Relaxed structures: amorphous Ge26S39Te35

A learned potential made each cell by melting and quenching, and DFT then relaxed it at 0 K.

A cell of the glass, with its volume free (Ge26S39Te35), relaxed in r2SCAN+rVV10:
100
Lattice="14.5356 0 0 0 14.5356 0 0 0 14.5356" pbc="T T T"
Ge 5.043 8.677 0.203
Ge 3.906 2.162 0.324
Ge 8.143 12.388 0.428
S 6.036 1.642 0.763
S 8.077 4.451 0.804
S 3.598 4.325 0.896
S 8.548 10.241 0.898
S 10.003 1.911 1.042
S 12.944 14.457 0.96
S 6.347 7.261 1.344
Te 2.264 0.677 1.572
Ge 13.632 6.663 1.595
Ge 5.766 14.116 1.612
S 12.56 4.684 1.707
Te 0.633 10.695 1.709
Te 4.668 10.676 1.752
S 7.885 13.56 2.284
S 1.045 6.65 2.671
S 12.057 7.84 2.732
Te 11.412 12.143 3.251
Ge 1.1 8.775 3.396
Ge 11.606 5.755 3.458
Te 4.088 14.119 3.605
S 9.463 5.652 3.893
Te 7.261 2.522 4.03
S 0.231 2.482 4.134
Te 3.527 9.069 4.315
Te 8.543 9.511 4.343
S 11.084 2.343 4.383
S 3.631 3.607 4.474
Te 13.161 13.668 4.714
Ge 9.36 3.69 5.013
Te 13.666 9.071 5.145
S 12.917 5.403 5.238
Ge 9.796 11.598 5.214
Ge 12.97 3.171 5.311
Te 5.683 12.306 5.368
Ge 1.914 2.719 5.635
Ge 5.412 3.157 5.783
Te 8.047 13.556 5.933
Te 2.499 7.366 6.425
Te 2.584 0.398 6.541
S 6.059 5.188 6.561
Te 7.158 9.284 6.68
Ge 13.338 12.186 6.845
Te 0.798 10.418 6.899
S 9.631 4.108 7.203
S 1.613 4.252 7.244
Te 11.059 11.028 7.436
Te 4.793 1.524 7.742
Te 12.784 2.233 7.729
Te 13.337 6.938 7.88
Ge 7.64 4.701 8.058
Te 9.143 8.086 8.262
Te 4.232 7.404 8.538
Te 4.465 11.35 8.725
Te 14.083 13.894 8.695
Te 7.691 13.164 8.802
Ge 0.296 3.444 8.866
Te 13.684 9.256 9.286
Te 9.845 0.202 9.436
S 6.911 3.081 9.422
S 7.834 6.444 9.435
S 0.891 12.142 9.779
S 1.312 1.937 10.214
Te 14.094 5.521 10.206
Te 3.247 9.288 10.219
Te 10.981 3.959 10.306
Ge 8.866 2.422 10.422
Te 3.957 13.416 10.45
Te 11.73 8.058 11.029
S 12.131 12.1 11.222
Te 6.456 13.904 11.51
Ge 14.297 12.036 11.717
S 9.07 10.644 11.842
S 2.348 5.097 11.981
Ge 1.91 2.904 12.16
Ge 11.275 10.264 12.227
S 11.945 0.921 12.456
S 8.088 2.114 12.507
S 0.533 10.088 12.475
S 3.809 1.85 12.621
S 5.855 5.512 12.576
S 6.007 9.303 12.781
Te 11.251 4.7 12.947
S 0.78 13.691 12.867
S 9.004 7.305 13.306
Ge 8.149 9.353 13.399
Ge 13.854 0.676 13.576
Ge 3.861 5.548 13.596
S 9.718 13.215 13.586
S 0.328 2.698 13.754
Ge 9.347 3.285 13.921
S 13.895 7.326 14.038
Te 5.587 12.451 14.021
S 3.165 7.625 14.122
Ge 7.272 6.158 14.192
Ge 13.911 9.559 14.317
Ge 11.001 0.321 14.414
S 11.853 10.396 14.405

A cell of the glass, with its volume free (Ge26S39Te35), relaxed in r2SCAN+rVV10:
100
Lattice="14.6997 0 0 0 14.6997 0 0 0 14.6997" pbc="T T T"
S 1.831 7.069 0.001
S 4.454 4.232 0.243
S 4.262 9.911 0.355
Ge 6.487 9.783 0.473
Ge 4.008 12.125 0.474
S 0.883 3.882 0.588
S 11.44 3.953 0.641
S 14.153 0.489 0.783
Ge 1.299 1.723 0.792
Ge 7.79 2.192 1.193
Ge 0.453 13.257 1.25
S 13.556 11.685 1.342
S 7.041 7.841 1.408
S 7.585 4.433 1.486
S 13.392 6.988 1.56
S 7.526 11.424 1.588
S 5.867 1.127 1.658
Ge 4.392 2.742 1.945
Ge 12.607 5.009 2.246
S 1.544 9.787 2.308
S 2.598 1.542 2.61
S 4.186 12.783 2.573
Te 9.708 1.424 2.779
Ge 0.079 11.232 3.146
Ge 6.082 11.796 3.258
S 14.016 3.626 3.364
S 1.03 13.237 3.405
Ge 7.34 8.526 3.55
Ge 7.014 4.376 3.635
S 4.781 3.912 3.809
S 11.278 5.371 4.026
S 3.703 7.355 3.981
Te 9.534 9.881 4.096
Te 2.078 5.54 4.185
S 5.586 9.817 4.217
Ge 2.124 8.904 4.258
Te 7.097 13.745 4.588
Te 8.226 2.505 4.943
Te 0.136 7.413 4.939
S 13.677 10.582 4.958
Te 7.38 6.466 5.124
Ge 12.685 4.001 5.167
S 2.62 10.491 5.754
S 11.954 2.005 5.887
Te 4.78 14.251 6.013
Te 10.36 8.575 6.342
Ge 0.575 10.991 6.54
Te 3.362 4.623 6.923
S 0.86 13.121 7.111
Te 13.726 5.333 7.177
Te 8.51 11.923 7.182
Ge 11.787 2.475 8.118
Te 9.925 4.315 8.128
Te 4.64 12.461 8.123
Te 2.348 6.774 8.183
Te 11.768 12.936 8.173
Te 14.109 9.537 8.343
Te 8.642 9.376 8.403
Te 2.954 1.5 8.451
Te 4.759 8.157 8.483
Te 7.578 0.91 8.555
Te 14.185 3.149 8.843
Te 5.872 4.529 8.84
Ge 7.006 13.122 8.956
Ge 14.236 13.122 9.004
Ge 5.357 2.006 9.374
Te 11.142 0.416 9.653
S 12.217 6.952 10.216
Ge 10.424 5.576 10.322
Te 0.445 11.096 10.35
Te 2.583 14.263 10.405
Te 8.276 6.907 10.688
Te 14.622 0.33 10.76
Ge 4.152 8.761 10.941
Te 10.886 10.343 11.072
S 7.68 12.618 11.068
S 1.963 8.335 11.241
S 4.298 10.998 11.217
Te 6.925 4.365 11.451
S 10.812 3.907 11.822
Te 5.279 1.896 11.932
S 2.461 4.74 11.901
Ge 11.9 8.197 12.096
Ge 6.152 11.593 12.328
Te 12.282 12.162 12.547
S 4.892 7.438 12.607
Ge 2.739 6.821 12.682
S 13.845 5.261 12.852
S 13.804 8.822 13.147
S 7.381 9.898 13.132
Te 8.34 1.579 13.442
Ge 11.711 5.122 13.448
S 2.496 1.451 13.619
S 10.692 7.087 13.642
Ge 2.605 3.668 13.838
S 5.468 13.151 13.789
Ge 14.337 6.94 14.21
S 2.005 12.808 14.367
Te 10.329 12.773 14.413
Te 10.843 0.743 14.455

A cell of the glass, with its volume free (Ge26S39Te35), relaxed in r2SCAN+rVV10:
100
Lattice="14.5073 0 0 0 14.5073 0 0 0 14.5073" pbc="T T T"
Te 5.889 3.255 0.066
S 0.397 7.236 0.189
Ge 4.788 8.323 0.33
Te 8.893 9.586 0.288
Te 5.962 0.524 0.839
Te 7.225 7.515 0.943
S 12.602 10.008 0.871
S 1.692 10.897 1.14
Ge 11.144 0.762 1.262
Te 9.922 12.959 1.435
Te 2.691 4.093 1.558
Ge 14.31 13.833 1.681
Te 5.351 11.886 1.812
Te 9.709 2.78 2.011
S 3.292 7.953 1.983
S 1.983 14.364 1.962
S 13.121 1.112 2.297
Ge 14.031 7.002 2.264
Ge 14.319 10.429 2.257
Te 11.431 6.896 2.415
Ge 2.833 12.316 2.46
Te 0.346 4.642 3.006
S 13.634 12.318 3.23
S 5.923 5.738 3.368
Te 4.495 3.798 3.599
S 0.146 8.736 3.646
Te 8.272 1.348 3.848
Ge 4.425 7.358 3.803
Te 8.98 9.817 3.884
Te 11.68 4.811 4.168
S 5.247 9.275 4.538
S 2.798 11.984 4.675
S 6.459 13.304 4.708
S 8.492 7.711 4.959
S 2.835 6.658 5.227
S 3.6 1.04 5.303
Ge 4.381 13.433 5.368
Te 10.06 0.026 5.694
Te 10.813 10.745 5.75
Ge 6.707 8.52 6.021
S 13.037 2.107 6.135
S 1.73 3.642 6.296
Te 11.692 5.625 6.827
Ge 7.475 13.774 6.967
S 6.96 10.448 7.127
S 7.095 1.61 7.206
Ge 3.739 7.292 7.187
Te 9.633 3.873 7.301
S 5.93 6.867 7.304
Ge 0.319 2.334 7.437
S 0.229 6.883 7.398
Ge 3.303 0.723 7.496
Ge 11.245 1.738 7.468
S 3.141 9.423 7.512
S 4.332 13.234 7.622
Ge 9.114 10.225 7.676
Te 12.444 13.088 7.678
S 1.139 0.31 7.871
Ge 1.326 5.042 7.983
Te 9.41 7.789 8.597
S 4.024 2.249 8.948
S 3.185 5.89 8.884
Ge 6.22 1.719 9.227
S 0.194 3.615 9.287
Te 12.55 9.105 9.315
S 9.032 11.722 9.337
Ge 0.271 7.857 9.442
Te 1.161 11.822 9.496
Ge 2.216 9.424 9.583
Ge 10.976 12.802 9.688
Ge 11.684 1.577 9.999
S 11.261 5.558 10.097
Te 7.019 4.069 10.334
S 9.964 0.177 10.417
Ge 13.655 10.847 10.848
Te 4.069 13.073 10.759
Te 6.64 14.18 10.8
S 13.648 0.734 10.872
Te 7.925 8.031 10.912
Te 4.44 8.891 10.93
S 0.308 6.388 11.159
Ge 11.022 3.64 11.261
S 11.988 12.111 11.607
Ge 12.66 6.14 11.741
Te 4.616 3.114 12.178
Te 8.556 10.387 12.189
Te 2.123 1.397 12.301
Te 8.637 3.293 12.379
S 0.378 9.963 12.508
Te 3.969 6.919 12.759
S 11.744 7.875 12.817
S 12.442 4.25 12.914
Ge 13.413 0.715 13.117
Te 2.987 13.385 13.235
S 11.312 1.241 13.563
Ge 13.535 8.735 13.805
Te 4.917 10.78 13.827
S 0.51 2.077 13.958
S 13.804 13.213 14.087
Te 8.141 13.896 14.071

A cell of the glass, with its volume free (Ge26S39Te35), relaxed in r2SCAN+rVV10:
100
Lattice="14.6621 0 0 0 14.6621 0 0 0 14.6621" pbc="T T T"
S 8.424 9.528 0.115
S 3.406 12.674 0.07
S 11.81 10.341 0.431
S 2.437 8.105 0.624
Te 14.197 13.439 0.888
S 9.009 6.122 1.004
S 2.448 1.334 1.302
Ge 0.359 7.749 1.353
S 10.121 13.536 1.523
Ge 11.985 12.247 1.58
S 5.589 2.989 2.009
Te 6.219 10.574 2.147
Te 13.124 1.982 2.244
Ge 4.11 1.471 2.785
S 14.475 9.383 2.793
S 0.293 6.065 2.852
Te 7.635 6.916 2.896
Te 9.005 1.937 3.416
Te 8.61 11.099 3.361
Te 0.67 13.102 3.357
S 5.067 14.252 3.566
Ge 11.35 2.925 3.921
S 3.003 10.737 4.06
Te 11.979 11.453 4.077
Te 9.477 8.501 4.171
Ge 0.053 7.748 4.308
Te 11.385 5.489 4.39
Ge 5.165 10.37 4.455
S 3.067 2.007 4.719
Te 14.174 0.328 4.942
Te 11.476 13.967 4.928
Te 7.639 3.684 4.985
Te 5.411 7.856 5.243
Ge 4.115 0.177 5.521
S 1.833 7.721 5.645
S 12.991 7.775 5.757
Ge 2.092 9.914 5.911
S 6.089 11.808 5.907
S 11.895 2.357 6.086
S 0.132 10.947 6.159
Te 0.618 4.191 6.402
Ge 12.692 4.447 6.403
S 2.809 13.355 6.584
Te 8.993 6.949 6.819
S 5.67 0.718 7.025
Ge 13.678 9.319 7.227
Te 8.352 2.5 7.415
S 4.863 4.287 7.417
Ge 4.425 11.973 7.399
Te 6.799 8.386 7.545
S 3.345 10.042 7.747
S 11.782 10.163 8.031
Ge 4.529 2.211 8.293
S 11.997 5.341 8.33
Te 12.003 13.799 8.443
S 2.457 1.587 8.634
Te 1.248 5.58 8.686
Te 8.619 4.735 8.978
S 14.641 8.86 9.189
Ge 5.989 4.618 9.332
Te 9.657 12.709 9.295
Te 5.64 12.256 9.638
Ge 13.657 4.782 9.762
Ge 13.13 10.423 9.85
Te 8.131 0.27 10.097
Te 13.87 2.275 10.132
Te 13.907 12.865 10.208
S 5.55 2.61 10.262
Ge 1.857 2.826 10.601
Te 5.055 6.614 10.659
Te 3.276 13.496 10.843
Te 7.74 9.395 10.944
Te 10.067 1.816 11.25
S 12.868 6.03 11.467
S 12.256 9.525 11.692
Te 9.11 7.155 11.81
S 1.647 7.116 11.917
Te 1.311 0.525 12.475
S 4.062 9.823 12.581
Ge 2.884 11.744 12.736
S 11.66 13.232 12.83
S 0.854 10.72 12.937
Ge 8.851 10.691 12.9
Ge 5.402 5.544 12.983
Ge 14.521 6.217 12.976
Ge 11.281 11.028 13.019
Ge 2.12 8.893 13.204
S 6.957 3.943 13.325
S 7.95 12.709 13.262
S 5.282 0.846 13.655
S 3.667 4.333 13.736
Te 9.33 1.642 13.9
Ge 9.8 13.781 13.99
Ge 8.025 7.428 14.149
Ge 3.209 0.183 14.192
Te 0.444 4.029 14.165
S 5.783 7.273 14.34
Ge 5.271 2.926 14.43
Te 12.471 3.158 14.441
S 13.554 7.709 14.351

A cell of the glass, with its volume free (Ge26S39Te35), relaxed in r2SCAN+rVV10:
100
Lattice="14.7135 0 0 0 14.7135 0 0 0 14.7135" pbc="T T T"
Ge 6.548 5.263 0.207
Ge 13.43 1.534 0.476
S 11.825 0.02 0.779
S 4.154 1.56 0.795
Te 14.068 9.784 0.758
Te 8.14 11.434 0.862
S 11.09 6.849 0.971
S 12.959 3.652 1.107
Te 10.92 10.758 1.095
Te 4.929 11.2 1.118
S 0.742 0.873 1.195
Ge 6.325 1.953 1.171
Te 6.163 7.603 1.253
Ge 3.564 7.105 1.386
S 2.798 4.973 1.52
Te 2.313 12.069 1.478
S 9.781 2.696 2.03
S 6.36 3.979 2.041
Ge 11.122 8.468 2.507
S 6.845 0.612 2.878
Ge 11.773 3.172 2.937
Ge 11.93 14.523 2.985
S 13.266 8.03 3.142
S 13.283 12.81 3.342
Ge 8.861 1.362 3.536
Te 8.13 6.011 3.582
Te 2.61 7.733 3.757
S 9.922 14.102 3.843
Te 7.676 11.784 3.909
S 12.875 1.544 3.982
S 11.67 4.753 4.501
Te 9.457 8.209 4.491
Te 6.129 9.67 4.598
Te 4.034 5.595 4.799
Te 3.652 10.993 4.999
Ge 9.474 4.494 5.183
Te 4.361 13.572 5.32
S 8.742 2.384 5.527
Te 13.672 8.628 5.497
Ge 13.038 12.397 5.531
S 0.537 12.226 5.922
Te 11.567 10.306 5.988
S 0.76 0.785 6.57
Te 5.632 6.647 6.783
S 12.088 14.03 6.764
S 1.389 4.169 6.942
S 9.354 5.489 7.208
Te 12.106 3.127 7.29
Te 8.067 11.268 7.304
S 2.018 7.553 7.498
S 5.011 2.985 7.566
Ge 13.9 14.615 7.896
Te 4.977 13.769 8.046
Ge 0.993 2.356 8.131
Ge 0.6 11.606 8.057
S 14.04 9.796 8.417
Ge 1.595 5.667 8.6
Ge 10.091 3.975 8.717
Ge 4.991 4.953 8.67
Te 8.486 13.572 8.717
S 2.559 10.842 8.773
Ge 4.345 1.39 8.981
Te 8.032 9.046 9.016
S 8.648 2.282 9.102
Ge 1.332 8.996 9.051
Te 13.35 1.963 9.437
S 14.249 5.546 9.421
S 14.673 13.22 9.434
S 2.274 1.771 9.812
Te 5.464 8.683 9.913
S 3.224 5.267 10.047
Te 10.917 13.263 10.07
S 6.643 5.17 10.185
Te 11.693 8.126 10.326
Ge 7.289 3.088 10.709
Te 10.932 4.971 11.018
Ge 14.014 7.116 11.027
S 1.219 8.292 11.14
Te 5.562 1.235 11.244
S 3.227 11.043 12.333
Te 10.824 2.512 12.406
Te 9.708 13.779 12.464
Te 6.154 8.46 12.609
Te 8.052 11.537 12.624
S 2.391 14.229 12.704
Te 10.921 9.451 12.763
Ge 8.406 3.147 12.933
S 13.832 1.351 12.994
S 1.989 3.128 13.183
Te 14.052 11.523 13.221
Te 13.85 5.971 13.319
S 5.111 4.546 13.368
Ge 1.803 12.229 13.644
Ge 1.233 1.089 13.725
Ge 4.213 9.709 13.813
S 8.56 5.118 14.01
S 7.614 1.39 14.152
Ge 12.486 7.97 14.266
S 2.617 8.173 14.399
Ge 3.586 3.564 14.659

A cell of the glass, with its volume free (Ge26S39Te35), relaxed in r2SCAN+rVV10:
100
Lattice="14.561 0 0 0 14.561 0 0 0 14.561" pbc="T T T"
S 3.482 4.836 0.031
Ge 7.51 14.538 0.22
Te 1.512 1.427 0.311
S 13.024 7.721 0.713
S 12.149 12.456 0.712
S 5.955 1.439 0.91
Te 1.563 11.582 1.198
Ge 11.083 6.801 1.29
Te 7.206 6.53 1.438
Ge 10.045 12.37 1.549
S 9.163 14.459 1.719
Te 3.801 7.635 1.841
Te 5.233 10.079 1.897
S 10.288 8.705 2.161
Te 2.863 2.58 2.451
S 7.61 4.357 2.635
S 11.395 5.113 2.742
Te 1.3 8.285 2.771
Te 14.436 14.198 2.969
Ge 8.406 8 3.204
Te 3.306 11.66 3.371
Ge 9.423 4.868 3.807
Te 13.256 1.932 3.938
Te 12.829 10.354 3.971
Te 10.406 11.711 4.033
Te 4.547 5.443 4.133
Ge 0.991 3.053 4.248
Te 6.853 9.839 4.249
S 0.478 5.193 4.611
S 4.311 0.316 4.652
S 9.704 2.982 4.999
S 9.018 6.735 4.96
Te 1.226 13.335 5.194
Te 1.982 8.562 5.43
Ge 2.377 6.015 5.527
S 7.559 13.964 5.473
Ge 3.898 1.931 6.192
Te 5.555 3.898 6.182
Te 13.861 11.558 6.182
S 1.713 2.307 6.269
Ge 5.454 13.863 6.295
Te 4.771 11.408 6.755
S 10.736 14.018 6.866
Te 13.053 6.718 7.117
Te 8.345 9.222 7.077
Ge 9.753 3.226 7.237
Te 6.179 7.448 7.441
Ge 8.604 14.375 7.366
S 11.859 2.819 7.929
S 9.506 5.307 8.022
Te 2.915 5.457 8.008
Te 12.472 9.192 8.145
S 8.222 1.889 8.169
Te 4.74 0.739 8.339
Ge 6.91 11.128 8.289
Ge 11.704 0.666 8.471
S 13.697 14.276 8.605
Te 0.213 5.53 8.857
Ge 7.522 5.794 8.978
S 7.848 13.055 9.028
Ge 2.303 13.05 9.211
Te 2.648 9.242 9.274
S 6.175 4.164 9.77
Te 10.294 8.959 9.804
S 6.597 10.097 10.254
S 10.581 0.336 10.386
Te 0.826 10.993 10.373
S 4.299 12.77 10.481
Ge 4.428 10.582 10.624
Ge 14.245 0.217 10.727
S 1.843 0.272 10.775
S 8.091 6.649 10.986
S 13.612 2.281 11.227
S 10.331 3.747 11.514
Ge 11.492 1.872 11.722
S 1.838 4.445 11.698
Ge 6.372 5.372 11.653
S 12.535 6.798 11.768
S 4.761 6.931 11.792
S 4.413 2.096 12.082
Te 9.921 11.869 12.2
Te 11.439 9.283 12.32
S 13.716 13.176 12.254
S 7.835 0.879 12.733
Ge 2.951 6.073 12.789
Ge 11.44 5.124 12.873
Te 1.469 8.161 13.179
Te 4.017 10.128 13.191
Ge 2.766 3.125 13.3
Ge 11.76 13.43 13.299
Ge 6.187 2.231 13.385
S 6.958 4.326 13.517
Ge 13.962 6.489 13.592
Te 2.864 12.674 13.619
S 11.278 1.003 13.764
Te 7.587 8.979 13.924
S 13.221 4.343 13.959
S 9.864 6.006 14.143
Ge 8.528 11.261 14.424
S 6.659 12.517 14.477
